Relaxed structures: CaNbB4

In CaNbB4, a fraction x of the Ca atoms was replaced by Ba. Every composition used one cell of 12 atoms with 2 of these sites, and the atoms and the lattice relaxed.

CaNbB4 (P6/mmm), relaxed in AM05 (VASP):
{"group": "P6/mmm", "cell": {"a": 3.101, "c": 7.414}, "sites": [["B", "4h", "1/3", "2/3", 0.2758], ["Ca", "1a", 0, 0, 0], ["Nb", "1b", 0, 0, 0.5]]}

CaNbB4 (P6/mmm), relaxed in r2SCAN+SOC (our DFT code):
{"group": "P6/mmm", "cell": {"a": 3.109, "c": 7.489}, "sites": [["B", "4h", "1/3", "2/3", 0.2761], ["Ca", "1a", 0, 0, 0], ["Nb", "1b", 0, 0, 0.5]]}

BaCaNb2B8 (Immm), relaxed in PBEsol (our DFT code):
{"group": "Immm", "cell": {"a": 3.103, "b": 5.385, "c": 15.841}, "sites": [["B", "8l", 0, 0.3296, 0.3529], ["B", "8l", 0, 0.3366, 0.1451], ["Ba", "2a", 0, 0, 0], ["Ca", "2c", 0, 0, 0.5], ["Nb", "4i", 0, 0, 0.2485]]}

BaCaNb2B8 (Immm), relaxed in AM05 (VASP):
{"group": "Immm", "cell": {"a": 3.108, "b": 5.393, "c": 15.836}, "sites": [["B", "8l", 0, 0.3296, 0.3533], ["B", "8l", 0, 0.3365, 0.1447], ["Ba", "2a", 0, 0, 0], ["Ca", "2c", 0, 0, 0.5], ["Nb", "4i", 0, 0, 0.2486]]}

BaCaNb2B8 (Immm), relaxed in r2SCAN+SOC (our DFT code):
{"group": "Immm", "cell": {"a": 3.119, "b": 5.408, "c": 16.048}, "sites": [["B", "8l", 0, 0.3294, 0.3527], ["B", "8l", 0, 0.3368, 0.1454], ["Ba", "2a", 0, 0, 0], ["Ca", "2c", 0, 0, 0.5], ["Nb", "4i", 0, 0, 0.2486]]}

BaCaNb2B8 (Immm), relaxed in HSE06 (our DFT code):
{"group": "Immm", "cell": {"a": 3.114, "b": 5.386, "c": 15.951}, "sites": [["B", "8l", 0, 0.3298, 0.3529], ["B", "8l", 0, 0.3368, 0.1457], ["Ba", "2a", 0, 0, 0], ["Ca", "2c", 0, 0, 0.5], ["Nb", "4i", 0, 0, 0.2486]]}

BaNbB4 (Cmmm), relaxed in r2SCAN (our DFT code):
{"group": "Cmmm", "cell": {"a": 3.144, "b": 5.44, "c": 8.369}, "sites": [["B", "8n", 0, 0.3334, 0.3024], ["Ba", "2a", 0, 0, 0], ["Nb", "2d", 0, 0, 0.5]]}

BaNbB4 (Cmmm), relaxed in PBEsol (our DFT code):
{"group": "Cmmm", "cell": {"a": 3.126, "b": 5.407, "c": 8.237}, "sites": [["B", "8n", 0, 0.3334, 0.3012], ["Ba", "2a", 0, 0, 0], ["Nb", "2d", 0, 0, 0.5]]}
